Relaxed structures from a DFT study of these cases:
- bis(ethylcyclopentadienyl)ruthenium adsorbed on a full inhibitor layer of HCOOH (bound by HCOOH + OH* → CHO2* + H2O; 4.1 per nm²) on amorphous SiO2 with 4.1 OH per nm²
- the reaction [CHO2]* + Ru(EtCp)2 → EtCp* + [CHO2]Ru(EtCp) (Ru(EtCp)2 = bis(ethylcyclopentadienyl)ruthenium) at a full inhibitor layer of HCOOH (bound by HCOOH + OH* → CHO2* + H2O; 4.1 per nm²) on amorphous SiO2 with 4.1 OH per nm²
- bis(ethylcyclopentadienyl)ruthenium adsorbed on a full inhibitor layer of HCOOH (bound by HCOOH + OH* → CHO2* + H2O; 4.1 per nm²), less one molecule per cell, on amorphous SiO2 with 4.1 OH per nm²
- the reaction O-H* + Ru(EtCp)2 → O-Ru(EtCp)* + EtCpH (Ru(EtCp)2 = bis(ethylcyclopentadienyl)ruthenium) at a full inhibitor layer of HCOOH (bound by HCOOH + OH* → CHO2* + H2O; 4.1 per nm²), less one molecule per cell, on amorphous SiO2 with 4.1 OH per nm²
- the reaction [CHO2]* + Ru(EtCp)2 → EtCp* + [CHO2]Ru(EtCp) (Ru(EtCp)2 = bis(ethylcyclopentadienyl)ruthenium) at a full inhibitor layer of HCOOH (bound by HCOOH + OH* → CHO2* + H2O; 4.1 per nm²), less one molecule per cell, on amorphous SiO2 with 4.1 OH per nm²

They can include metastable forms and reference structures, such as a clean host or a free molecule. Learned potentials proposed many of the starting structures, and made any amorphous part.

A slab (C20H30O66RuSi29), relaxed in r2SCAN+rVV10 with the first 34 atoms held:
146
Lattice="12.0481 0 0 -0.1842 12.0409 0 0 0 30" pbc="T T F"
H 6.495 8.504 6
H 1.397 2.37 6.221
H 5.891 4.253 6.189
H 11.44 11.547 6.236
O 0.269 11.591 6.618
O 0.771 2.226 6.933
O 8.161 3.645 7.092
H 10.633 4.226 7.212
Si 6.606 3.958 7.436
Si 6.571 8.685 7.449
Si 0.771 0.764 7.654
O 7.192 10.182 7.744
H 2.94 4.14 7.884
Si 9.444 3.98 8.027
O 5.941 2.668 8.148
O 7.549 7.546 8.092
O 5.076 8.57 8.086
O 2.237 0.405 8.21
O 6.488 5.182 8.481
O 9.145 0.083 8.704
O 11.695 0.874 8.784
O 9.067 5.368 8.81
O 3.884 10.753 8.875
O 9.703 2.679 8.951
Si 7.654 6.183 8.968
Si 7.948 10.878 9.001
Si 3.326 0.06 9.346
Si 10.2 1.178 9.301
Si 4.285 9.267 9.312
O 8.806 9.659 9.647
O 2.968 8.441 9.835
O 6.863 11.426 10.101
O 5.329 9.28 10.562
O 2.308 11.819 10.685
Si 3.007 4.298 9.329
O 3.009 5.895 9.452
O 4.472 1.164 9.658
Si 5.358 2.517 9.663
O 4.374 3.746 9.987
O 1.794 3.611 10.159
O 7.32 6.437 10.528
Si 2.851 7.02 10.567
O 6.529 2.634 10.792
O 10.323 1.095 10.909
Si 9.2 9.48 11.216
O 1.4 6.792 11.265
O 10.677 10.022 11.492
O 11.73 3.26 11.566
O 4.133 7.022 11.571
Si 1.3 3.314 11.675
O 9.009 7.966 11.728
Si 7.103 11.478 11.706
O 9.033 3.176 11.776
Si 10.443 2.36 11.924
Si 4.968 8.389 11.914
Si 7.59 2.454 12.002
Si 7.673 7.075 11.961
Si 2.002 0.294 12.137
O 7.9 0.87 12.088
O 8.184 10.369 12.09
O 1.979 1.932 12.217
O 0.3 11.851 12.303
O 6.405 7.946 12.514
O 1.67 4.588 12.65
Si 1.153 6.137 12.729
O 5.852 11.239 12.707
Si 11.415 10.646 12.788
O 3.974 9.224 12.872
O 8.011 5.956 13.077
O 2.76 11.591 13.226
O 11.681 6.151 13.332
O 0.255 9.402 13.317
O 10.693 1.85 13.434
O 7.093 2.835 13.5
O 1.906 7.198 13.715
O 10.342 11.272 13.861
Si 3.346 10.266 13.95
Si 1.132 8.509 14.339
Si 5.893 11.299 14.345
Si 10.218 0.713 14.469
Si 8.36 6.054 14.65
O 6.125 0.786 14.803
Si 7.293 1.891 14.812
O 7.189 10.381 14.807
O 8.69 1.065 14.853
Si 11.238 6.596 14.85
O 9.677 6.976 14.868
O 2.278 9.487 14.892
O 4.544 10.68 14.938
O 5.7 5.212 14.979
O 8.765 4.553 15.196
O 0.995 0.288 15.26
H 1.229 4.53 15.265
O 0.052 7.872 15.368
C 5.935 6.266 15.508
O 7.152 6.848 15.461
O 10.975 0.86 15.931
C 0.361 4.359 15.916
O 11.474 5.337 15.872
C 0.236 0.633 16.125
H 5.221 6.858 16.097
C 7.568 10.27 16.1
O 7.105 2.712 16.209
H 8.397 9.557 16.197
H 2.549 7.075 16.295
H 3.92 4.757 16.386
C 9.051 4.414 16.535
H 5.158 2.188 16.639
O 0.222 3.401 16.612
H 9.541 3.457 16.73
C 6.023 2.734 17.042
O 7.06 10.873 17.001
C 3.252 5.125 17.149
C 2.508 6.351 17.095
H 0.51 0.794 17.172
O 8.801 5.257 17.34
H 3.152 9.569 17.607
H 5.718 8.458 17.754
H 4.581 10.562 17.888
O 6.054 3.299 18.086
H 11.861 7.364 18.054
H 1.126 8.505 18.245
C 1.721 6.467 18.29
C 3.62 10.262 18.309
C 2.936 4.483 18.382
H 2.996 11.155 18.376
H 6.753 6.056 18.479
C 0.738 7.55 18.614
C 5.465 7.893 18.639
H 3.356 3.554 18.734
Ru 3.853 6.422 18.793
C 6.02 6.633 19.024
C 1.999 5.303 19.078
C 4.539 8.319 19.646
C 3.792 9.616 19.679
H 1.578 5.087 20.048
C 0.404 7.651 20.097
H 2.816 9.451 20.145
C 5.441 6.268 20.274
H 11.81 8.509 20.294
H 4.328 10.31 20.339
H 11.924 6.76 20.441
C 4.531 7.303 20.656
H 1.313 7.753 20.694
H 5.647 5.362 20.822
H 3.935 7.321 21.557

A slab (C20H30O66RuSi29), relaxed in r2SCAN+rVV10 with the first 34 atoms held:
146
Lattice="12.0481 0 0 -0.1842 12.0409 0 0 0 30" pbc="T T F"
H 6.495 8.504 6
H 1.397 2.37 6.221
H 5.891 4.253 6.189
H 11.44 11.547 6.236
O 0.269 11.591 6.618
O 0.771 2.226 6.933
O 8.161 3.645 7.092
H 10.633 4.226 7.212
Si 6.606 3.958 7.436
Si 6.571 8.685 7.449
Si 0.771 0.764 7.654
O 7.192 10.182 7.744
H 2.94 4.14 7.884
Si 9.444 3.98 8.027
O 5.941 2.668 8.148
O 7.549 7.546 8.092
O 5.076 8.57 8.086
O 2.237 0.405 8.21
O 6.488 5.182 8.481
O 9.145 0.083 8.704
O 11.695 0.874 8.784
O 9.067 5.368 8.81
O 3.884 10.753 8.875
O 9.703 2.679 8.951
Si 7.654 6.183 8.968
Si 7.948 10.878 9.001
Si 3.326 0.06 9.346
Si 10.2 1.178 9.301
Si 4.285 9.267 9.312
O 8.806 9.659 9.647
O 2.968 8.441 9.835
O 6.863 11.426 10.101
O 5.329 9.28 10.562
O 2.308 11.819 10.685
Si 3.008 4.298 9.329
O 3.015 5.895 9.447
O 4.473 1.163 9.657
Si 5.358 2.517 9.663
O 4.374 3.745 9.987
O 1.794 3.614 10.16
O 7.32 6.436 10.529
Si 2.854 7.019 10.564
O 6.529 2.633 10.791
O 10.322 1.096 10.909
Si 9.2 9.479 11.216
O 1.404 6.787 11.261
O 10.679 10.017 11.497
O 11.728 3.262 11.564
O 4.135 7.021 11.57
Si 1.299 3.315 11.676
O 9.006 7.964 11.73
Si 7.102 11.477 11.706
O 9.031 3.176 11.779
Si 10.443 2.362 11.924
Si 4.967 8.39 11.914
Si 7.588 2.452 12.002
Si 7.668 7.076 11.962
Si 2.002 0.293 12.137
O 7.898 0.869 12.092
O 8.186 10.369 12.089
O 1.973 1.931 12.215
O 0.303 11.841 12.307
O 6.403 7.95 12.515
O 1.672 4.586 12.653
Si 1.159 6.136 12.727
O 5.851 11.235 12.704
Si 11.416 10.638 12.796
O 3.969 9.225 12.869
O 7.998 5.958 13.084
O 2.765 11.597 13.225
O 11.687 6.153 13.325
O 0.248 9.393 13.332
O 10.695 1.85 13.432
O 7.088 2.834 13.5
O 1.912 7.198 13.711
Si 3.346 10.269 13.948
O 10.342 11.272 13.865
Si 1.138 8.502 14.348
Si 5.896 11.292 14.342
Si 10.221 0.715 14.468
Si 8.371 6.049 14.65
O 6.129 0.778 14.802
Si 7.293 1.887 14.809
Si 11.249 6.589 14.847
O 7.195 10.375 14.794
O 8.694 1.071 14.857
O 9.691 6.966 14.863
O 2.276 9.495 14.89
O 4.547 10.674 14.936
O 8.771 4.543 15.185
O 5.722 5.204 15.179
O 0.995 0.278 15.256
O 0.064 7.855 15.378
H 1.385 4.767 15.478
O 7.205 6.85 15.505
C 6.018 6.243 15.709
O 11.475 5.306 15.846
O 10.98 0.866 15.93
C 0.454 4.436 15.959
C 0.24 0.631 16.121
H 3.285 7.396 16.061
C 7.58 10.245 16.084
O 7.097 2.705 16.21
H 8.414 9.535 16.162
H 5.395 6.8 16.422
H 5.096 2.308 16.506
O 0.331 3.406 16.549
C 9.058 4.377 16.52
H 9.564 3.423 16.689
H 3.859 4.832 16.7
C 2.899 6.85 16.908
C 5.962 2.813 16.957
O 7.075 10.828 16.997
H 0.517 0.795 17.167
C 3.203 5.49 17.248
O 8.792 5.191 17.35
C 1.991 7.357 17.889
H 1.569 8.351 17.912
O 5.949 3.401 17.991
H 6.11 8.565 18.162
C 2.475 5.168 18.434
H 6.68 5.972 18.749
H 11.027 6.631 18.68
C 1.721 6.318 18.837
H 2.482 4.211 18.936
Ru 3.859 6.794 18.856
C 5.694 7.98 18.969
H 11.393 4.953 19.061
C 5.997 6.62 19.282
C 11.382 5.966 19.47
C 4.759 8.457 19.936
C 0.727 6.378 19.951
H 4.337 9.449 19.974
H 10.655 5.994 20.283
H 5.577 4.158 20.41
C 5.256 6.245 20.448
H 0.697 7.393 20.357
H 1.05 5.722 20.764
C 4.491 7.39 20.848
C 5.354 4.928 21.151
H 3.233 4.529 21.301
H 3.819 7.438 21.691
H 6.218 4.964 21.827
C 4.112 4.552 21.949
H 4.228 3.568 22.406
H 3.917 5.266 22.75

A slab (C20H30O66RuSi29), relaxed in r2SCAN+rVV10 with the first 34 atoms held:
146
Lattice="12.0481 0 0 -0.1842 12.0409 0 0 0 30" pbc="T T F"
H 6.495 8.504 6
H 1.397 2.37 6.221
H 5.891 4.253 6.189
H 11.44 11.547 6.236
O 0.269 11.591 6.618
O 0.771 2.226 6.933
O 8.161 3.645 7.092
H 10.633 4.226 7.212
Si 6.606 3.958 7.436
Si 6.571 8.685 7.449
Si 0.771 0.764 7.654
O 7.192 10.182 7.744
H 2.94 4.14 7.884
Si 9.444 3.98 8.027
O 5.941 2.668 8.148
O 7.549 7.546 8.092
O 5.076 8.57 8.086
O 2.237 0.405 8.21
O 6.488 5.182 8.481
O 9.145 0.083 8.704
O 11.695 0.874 8.784
O 9.067 5.368 8.81
O 3.884 10.753 8.875
O 9.703 2.679 8.951
Si 7.654 6.183 8.968
Si 7.948 10.878 9.001
Si 3.326 0.06 9.346
Si 10.2 1.178 9.301
Si 4.285 9.267 9.312
O 8.806 9.659 9.647
O 2.968 8.441 9.835
O 6.863 11.426 10.101
O 5.329 9.28 10.562
O 2.308 11.819 10.685
Si 3.008 4.295 9.328
O 3.014 5.893 9.439
O 4.471 1.162 9.655
Si 5.356 2.515 9.661
O 4.377 3.746 9.986
O 1.797 3.605 10.156
O 7.316 6.439 10.525
Si 2.859 7.015 10.557
O 6.528 2.618 10.787
O 10.316 1.102 10.908
Si 9.201 9.484 11.218
O 1.412 6.79 11.256
O 11.714 3.279 11.533
O 10.669 10.03 11.532
O 4.146 7.012 11.556
Si 1.286 3.313 11.67
O 9.012 7.967 11.722
Si 7.095 11.472 11.707
O 9.009 3.172 11.805
Si 10.435 2.377 11.914
Si 4.968 8.381 11.909
Si 7.568 2.438 12.013
Si 7.675 7.081 11.953
Si 2.001 0.285 12.142
O 7.899 0.858 12.1
O 8.175 10.361 12.09
O 1.943 1.921 12.211
O 0.315 11.806 12.343
O 6.407 7.945 12.515
O 1.662 4.583 12.641
Si 1.162 6.133 12.718
O 5.848 11.229 12.714
Si 11.393 10.64 12.846
O 3.965 9.21 12.863
O 8.032 5.962 13.064
O 2.777 11.59 13.225
O 11.678 6.186 13.284
O 10.724 1.866 13.413
O 0.166 9.372 13.424
O 7.015 2.796 13.498
O 1.91 7.198 13.705
Si 3.347 10.256 13.943
O 10.323 11.309 13.904
Si 1.126 8.479 14.372
Si 5.917 11.236 14.352
Si 10.232 0.772 14.48
Si 8.401 6.024 14.627
O 5.55 5.525 14.747
Si 7.263 1.881 14.823
Si 11.293 6.522 14.838
O 7.173 10.248 14.761
O 6.196 0.691 14.878
O 8.717 1.163 14.871
O 9.731 6.903 14.901
O 2.269 9.486 14.883
O 4.556 10.63 14.936
O 8.771 4.483 15.093
O 0.997 0.24 15.295
C 5.924 6.502 15.333
O 0.11 7.767 15.433
O 7.232 6.824 15.476
O 11.611 5.143 15.661
H 5.284 7.238 15.835
H 8.643 9.388 15.826
O 11.022 1.002 15.915
C 7.91 10.204 15.89
C 0.282 0.763 16.106
O 7.065 2.753 16.207
O 4.806 2.874 16.285
H 3.788 5.192 16.33
C 9.166 4.242 16.373
H 2.895 7.749 16.435
H 9.636 3.258 16.465
C 5.874 3.131 16.745
O 7.786 10.946 16.82
C 0.109 4.869 16.88
H 0.599 1.106 17.097
C 3.314 5.672 17.171
C 2.822 7.013 17.221
O 0.162 3.75 17.285
O 9.032 5.034 17.261
H 0.474 5.757 17.412
H 6.344 8.576 17.586
H 6.049 3.712 17.662
H 3.981 10.015 17.672
H 5.524 10.845 17.866
H 7.154 6.086 18.205
C 3.025 5.059 18.425
H 0.489 8.476 18.389
C 4.57 10.636 18.351
C 2.202 7.233 18.495
C 6.099 8.037 18.487
H 4.052 11.589 18.475
H 1.994 9.345 18.56
H 3.247 4.037 18.689
C 6.518 6.712 18.81
Ru 4.32 6.795 18.78
C 1.454 8.461 18.912
C 2.34 6.011 19.237
C 5.337 8.561 19.579
C 4.772 9.942 19.692
C 6.014 6.401 20.107
H 1.974 5.838 20.237
H 3.827 9.894 20.241
H 5.449 10.544 20.311
C 1.211 8.554 20.413
H 6.174 5.481 20.646
C 5.286 7.535 20.578
H 0.738 9.502 20.673
H 0.555 7.753 20.757
H 2.15 8.476 20.965
H 4.794 7.619 21.535

A slab (C6H12O66Si29), relaxed in r2SCAN+rVV10 with the first 34 atoms held:
113
Lattice="12.0481 0 0 -0.1842 12.0409 0 0 0 25" pbc="T T F"
H 6.495 8.504 6
H 1.397 2.37 6.221
H 5.891 4.253 6.189
H 11.44 11.547 6.235
O 0.269 11.591 6.618
O 0.771 2.226 6.933
O 8.161 3.645 7.092
H 10.633 4.226 7.212
Si 6.606 3.958 7.436
Si 6.571 8.685 7.449
Si 0.771 0.764 7.654
O 7.192 10.182 7.744
H 2.94 4.14 7.884
Si 9.444 3.98 8.027
O 5.941 2.668 8.148
O 7.549 7.546 8.092
O 5.076 8.57 8.086
O 2.237 0.405 8.21
O 6.488 5.182 8.481
O 9.145 0.083 8.704
O 11.695 0.874 8.784
O 9.067 5.368 8.81
O 3.884 10.753 8.875
O 9.703 2.679 8.951
Si 7.654 6.183 8.968
Si 7.948 10.878 9.001
Si 3.326 0.06 9.347
Si 10.2 1.178 9.301
Si 4.285 9.267 9.312
O 8.806 9.659 9.647
O 2.968 8.441 9.835
O 6.863 11.426 10.101
O 5.329 9.28 10.562
O 2.308 11.819 10.685
Si 3.006 4.294 9.328
O 3.009 5.892 9.437
O 4.471 1.163 9.655
Si 5.355 2.517 9.661
O 4.375 3.747 9.985
O 1.797 3.602 10.158
O 7.318 6.434 10.529
Si 2.859 7.014 10.555
O 6.523 2.625 10.792
O 10.314 1.097 10.909
Si 9.204 9.483 11.218
O 1.412 6.787 11.255
O 11.716 3.269 11.54
O 10.676 10.016 11.538
O 4.148 7.01 11.551
Si 1.288 3.307 11.672
O 9.009 7.967 11.721
Si 7.098 11.474 11.707
O 9.012 3.177 11.782
Si 10.431 2.373 11.911
Si 4.965 8.382 11.907
Si 7.571 2.448 12.01
Si 7.669 7.085 11.955
Si 2.003 0.279 12.145
O 7.887 0.866 12.106
O 8.187 10.372 12.087
O 1.946 1.915 12.213
O 0.318 11.796 12.342
O 6.406 7.958 12.512
O 1.661 4.578 12.644
Si 1.166 6.13 12.717
O 5.85 11.214 12.706
O 3.96 9.206 12.861
Si 11.397 10.632 12.851
O 8.008 5.981 13.088
O 2.779 11.584 13.227
O 11.684 6.178 13.294
O 10.69 1.867 13.417
O 0.169 9.366 13.439
O 7.055 2.826 13.504
O 1.919 7.192 13.702
Si 3.353 10.251 13.946
O 10.331 11.305 13.909
Si 5.912 11.255 14.345
Si 1.143 8.474 14.375
Si 10.219 0.764 14.483
Si 8.374 6.101 14.65
O 6.158 0.728 14.826
Si 7.261 1.886 14.818
O 5.412 5.828 14.823
Si 11.284 6.538 14.836
O 7.214 10.333 14.776
O 8.698 1.128 14.89
O 9.733 6.946 14.886
O 2.281 9.478 14.892
O 4.565 10.625 14.934
O 1.008 0.344 15.243
O 8.689 4.577 15.187
C 5.907 6.773 15.361
O 0.141 7.748 15.442
O 7.239 6.982 15.462
O 11.535 5.171 15.713
H 5.358 7.59 15.849
O 11.013 0.999 15.917
C 7.692 10.238 16.038
C 0.285 0.806 16.084
O 4.828 3.061 16.106
H 8.568 9.575 16.061
O 7.062 2.716 16.225
C 9.071 4.367 16.483
H 9.555 3.392 16.593
C 5.86 3.149 16.693
C 0.315 4.877 16.746
O 7.224 10.801 16.982
H 0.603 1.124 17.082
H 0.946 5.723 17.054
O 0.329 3.796 17.244
O 8.9 5.166 17.354
H 5.996 3.591 17.689

A slab (C20H30O66RuSi29), relaxed in r2SCAN+rVV10 with the first 34 atoms held:
146
Lattice="12.0481 0 0 -0.1842 12.0409 0 0 0 30" pbc="T T F"
H 6.495 8.504 6
H 1.397 2.37 6.221
H 5.891 4.253 6.189
H 11.44 11.547 6.235
O 0.269 11.591 6.618
O 0.771 2.226 6.933
O 8.161 3.645 7.092
H 10.633 4.226 7.212
Si 6.606 3.958 7.436
Si 6.571 8.685 7.449
Si 0.771 0.764 7.654
O 7.192 10.182 7.744
H 2.94 4.14 7.884
Si 9.444 3.98 8.027
O 5.941 2.668 8.148
O 7.549 7.546 8.092
O 5.076 8.57 8.086
O 2.237 0.405 8.21
O 6.488 5.182 8.481
O 9.145 0.083 8.704
O 11.695 0.874 8.784
O 9.067 5.368 8.81
O 3.884 10.753 8.875
O 9.703 2.679 8.951
Si 7.654 6.183 8.968
Si 7.948 10.878 9.001
Si 3.326 0.06 9.346
Si 10.2 1.178 9.301
Si 4.285 9.267 9.312
O 8.806 9.659 9.647
O 2.968 8.441 9.835
O 6.863 11.426 10.101
O 5.329 9.28 10.562
O 2.308 11.819 10.685
Si 2.977 4.291 9.323
O 2.933 5.883 9.488
O 4.473 1.166 9.663
Si 5.348 2.531 9.661
O 4.35 3.75 9.983
O 1.756 3.546 10.088
O 7.333 6.42 10.539
Si 2.813 7.029 10.588
O 6.532 2.684 10.775
O 10.321 1.083 10.912
Si 9.206 9.502 11.223
O 1.376 6.841 11.326
O 10.684 10.029 11.54
O 11.743 3.218 11.599
Si 1.315 3.296 11.63
O 4.12 7.023 11.567
O 9.001 7.985 11.724
Si 7.099 11.498 11.7
O 9.055 3.17 11.802
Si 4.955 8.387 11.901
Si 10.45 2.319 11.968
Si 7.588 2.487 11.987
Si 7.665 7.096 11.958
Si 2.021 0.294 12.139
O 7.862 0.901 12.067
O 8.195 10.403 12.09
O 2.025 1.925 12.164
O 0.338 11.825 12.375
O 1.759 4.59 12.531
O 6.399 7.976 12.491
O 5.838 11.259 12.692
Si 1.21 6.102 12.779
Si 11.429 10.627 12.848
O 3.974 9.238 12.861
O 7.974 6.044 13.156
O 2.782 11.622 13.256
O 0.25 9.359 13.376
O 10.689 1.804 13.474
O 7.068 2.886 13.48
O 11.77 6.036 13.463
O 1.978 7.189 13.729
H 0.589 2.915 13.876
Si 3.369 10.276 13.942
O 10.41 11.27 13.954
Si 5.9 11.342 14.324
Si 1.191 8.478 14.359
Si 10.273 0.714 14.617
O 8.662 1.066 14.747
Si 8.317 6.423 14.69
O 6.095 0.829 14.786
Si 7.302 1.904 14.764
O 9.761 7.142 14.752
O 7.21 10.442 14.752
C 0.984 2.844 14.894
Si 11.268 6.594 14.918
O 2.309 9.504 14.898
O 4.571 10.684 14.937
O 5.426 6.212 15.059
O 0.926 1.631 15.326
O 7.239 7.527 15.289
C 5.925 7.251 15.389
O 0.186 7.797 15.435
O 1.368 3.862 15.456
O 8.373 5.061 15.602
H 5.313 3.546 15.707
H 5.382 8.107 15.811
H 8.642 9.696 15.945
H 11.284 10.158 15.884
C 7.771 10.361 15.971
H 3.718 0.852 16.111
O 11.244 5.468 16.106
O 7.155 2.734 16.169
C 10.668 0.714 16.455
C 6.092 3.514 16.484
H 9.65 0.435 16.795
H 3.158 3.42 16.811
H 10.783 2.992 16.864
C 8.62 5.19 16.948
C 11.566 10.352 16.919
O 7.374 10.945 16.939
H 0.996 5.938 16.998
H 0.559 10.035 17.018
C 3.33 1.184 17.064
C 11.026 1.993 17.194
C 0.065 5.383 17.156
H 2.969 10.462 17.242
C 11.451 11.824 17.189
Ru 1.178 1.322 17.415
C 3.039 2.549 17.429
H 8.746 4.209 17.409
O 6.039 4.115 17.513
O 8.68 6.246 17.503
H 10.63 8.471 17.521
C 10.692 9.509 17.856
H 9.676 9.906 17.922
C 3 0.328 18.148
O 11.836 4.774 18.142
C 3.05 10.899 18.239
H 5.22 11.01 18.219
C 11.744 0.292 18.519
C 11.383 1.679 18.512
C 2.506 2.537 18.733
C 4.426 10.584 18.832
H 4.583 9.506 18.891
H 11.097 9.502 18.869
H 2.266 10.443 18.852
C 2.461 1.178 19.174
H 11.429 2.37 19.34
H 2.152 3.399 19.278
H 11.846 11.759 19.388
H 4.521 10.994 19.84
H 2.107 0.838 20.137

A slab (C12H20O64Si29), relaxed in r2SCAN+rVV10 with the first 34 atoms held:
125
Lattice="12.0481 0 0 -0.1842 12.0409 0 0 0 30" pbc="T T F"
H 6.495 8.504 6
H 1.397 2.37 6.221
H 5.891 4.253 6.189
H 11.44 11.547 6.235
O 0.269 11.591 6.618
O 0.771 2.226 6.933
O 8.161 3.645 7.092
H 10.633 4.226 7.212
Si 6.606 3.958 7.436
Si 6.571 8.685 7.449
Si 0.771 0.764 7.654
O 7.192 10.182 7.744
H 2.94 4.14 7.884
Si 9.444 3.98 8.027
O 5.941 2.668 8.148
O 7.549 7.546 8.092
O 5.076 8.57 8.086
O 2.237 0.405 8.21
O 6.488 5.182 8.481
O 9.145 0.083 8.704
O 11.695 0.874 8.784
O 9.067 5.368 8.81
O 3.884 10.753 8.875
O 9.703 2.679 8.951
Si 7.654 6.183 8.968
Si 7.948 10.878 9.001
Si 3.326 0.06 9.346
Si 10.2 1.178 9.301
Si 4.285 9.267 9.312
O 8.806 9.659 9.647
O 2.968 8.441 9.835
O 6.863 11.426 10.101
O 5.329 9.28 10.562
O 2.308 11.819 10.685
Si 3.004 4.299 9.327
O 3.002 5.895 9.446
O 4.469 1.165 9.658
Si 5.356 2.519 9.667
O 4.373 3.75 9.983
O 1.792 3.606 10.153
O 7.319 6.421 10.534
Si 2.85 7.018 10.565
O 6.504 2.631 10.823
O 10.313 1.085 10.905
Si 9.199 9.483 11.222
O 1.407 6.789 11.273
O 11.715 3.252 11.536
O 10.671 10.016 11.546
O 4.138 7.017 11.561
O 9.016 3.184 11.734
Si 1.281 3.311 11.664
O 9 7.964 11.719
Si 7.099 11.48 11.705
Si 10.422 2.362 11.908
Si 4.959 8.389 11.905
Si 7.589 2.454 12.015
Si 7.658 7.085 11.958
Si 1.996 0.287 12.135
O 7.889 0.869 12.107
O 8.18 10.372 12.089
O 1.959 1.925 12.208
O 0.311 11.819 12.344
O 6.402 7.975 12.499
O 1.65 4.575 12.648
Si 1.155 6.129 12.736
O 5.835 11.238 12.691
O 3.959 9.223 12.858
Si 11.409 10.629 12.852
O 7.954 6.011 13.137
O 2.752 11.597 13.241
O 11.673 6.179 13.307
O 10.636 1.868 13.412
O 0.231 9.37 13.388
O 7.164 2.832 13.543
O 1.919 7.18 13.723
Si 3.346 10.258 13.942
O 10.395 11.295 13.946
Si 5.902 11.289 14.328
Si 1.149 8.476 14.376
Si 10.327 0.764 14.56
Si 8.277 6.326 14.689
O 6.176 0.768 14.799
H 1.126 1.928 14.757
Si 7.365 1.85 14.838
Si 11.218 6.604 14.819
O 9.691 7.102 14.781
O 7.198 10.362 14.755
O 5.372 6.039 14.921
O 2.296 9.472 14.9
O 4.547 10.68 14.925
O 8.759 1.043 14.954
C 5.84 7.045 15.371
O 7.157 7.342 15.356
O 0.11 7.789 15.426
C 0.791 1.218 15.498
O 8.393 4.919 15.527
O 11.382 5.255 15.74
H 5.192 3.286 15.881
H 5.271 7.852 15.851
H 2.599 0.139 16.03
C 11.433 1.136 16.003
C 7.558 10.196 16.048
H 8.448 9.56 16.117
C 1.537 0.301 16.156
O 7.139 2.686 16.225
H 11.085 2.107 16.386
C 6.056 3.436 16.545
C 8.752 4.984 16.848
C 11.864 5.104 17.004
O 6.974 10.685 16.971
C 11.49 0.089 17.073
C 0.525 11.647 17.116
H 8.847 3.984 17.274
H 0.313 6.003 17.392
O 8.954 6.015 17.417
H 9.463 11.106 17.434
O 6.072 4.186 17.472
O 11.745 4.077 17.594
H 9.077 1.458 17.686
H 0.878 10.884 17.799
C 10.166 11.759 17.96
C 9.572 0.92 18.496
H 10.557 11.164 18.789
H 10.233 1.617 19.013
H 8.795 0.595 19.188

A molecule (C8H10O2Ru), relaxed in r2SCAN+rVV10:
21
C8H10O2Ru
O 0.246 2.084 -2.095
C -0.307 1.373 -3.058
O -0.509 0.182 -3.034
H -0.58 2 -3.926
Ru 0.86 1.503 -0.333
C 0.288 0.801 1.577
C -0.016 -0.161 0.543
C -1.355 -0.721 0.209
C -1.639 -2.002 1.001
C 1.238 -0.513 -0.074
C 2.28 0.238 0.574
C 1.691 1.027 1.608
H -0.445 1.295 2.198
H -2.12 0.03 0.427
H -1.394 -0.917 -0.864
H -1.615 -1.815 2.076
H -0.894 -2.767 0.778
H -2.621 -2.4 0.745
H 1.356 -1.188 -0.909
H 3.326 0.227 0.309
H 2.211 1.724 2.246

A molecule (C8H10O2Ru), relaxed in r2SCAN+rVV10:
21
C8H10O2Ru
O 0.519 1.992 -1.641
C 1.494 1.631 -2.363
O 2.219 0.653 -2.026
H 1.712 2.175 -3.294
Ru 1.117 0.525 -0.176
C -0.172 0.414 1.503
C -0.307 -0.741 0.659
C -1.538 -1.207 -0.044
C -2.482 -0.08 -0.447
C 0.982 -1.401 0.625
C 1.9 -0.647 1.406
C 1.188 0.489 1.925
H -0.941 1.139 1.718
H -1.233 -1.776 -0.928
H -2.062 -1.916 0.609
H -1.961 0.655 -1.065
H -2.88 0.437 0.427
H -3.328 -0.47 -1.013
H 1.209 -2.293 0.058
H 2.948 -0.861 1.55
H 1.619 1.283 2.517

A molecule (C8H10O2Ru), relaxed in r2SCAN+rVV10:
21
C8H10O2Ru
O 1.884 1.127 -2.404
C 1.505 2.334 -2.399
O 0.866 2.809 -1.417
H 1.736 2.979 -3.261
Ru 1.077 0.911 -0.416
C -0.165 0.681 1.276
C -0.333 -0.412 0.35
C -1.604 -0.813 -0.316
C -2.398 -1.803 0.542
C 0.935 -1.091 0.244
C 1.881 -0.383 1.033
C 1.198 0.716 1.674
H -0.932 1.389 1.555
H -2.205 0.079 -0.509
H -1.375 -1.261 -1.287
H -2.651 -1.364 1.508
H -1.819 -2.708 0.728
H -3.326 -2.088 0.044
H 1.137 -1.944 -0.386
H 2.934 -0.608 1.119
H 1.655 1.451 2.321
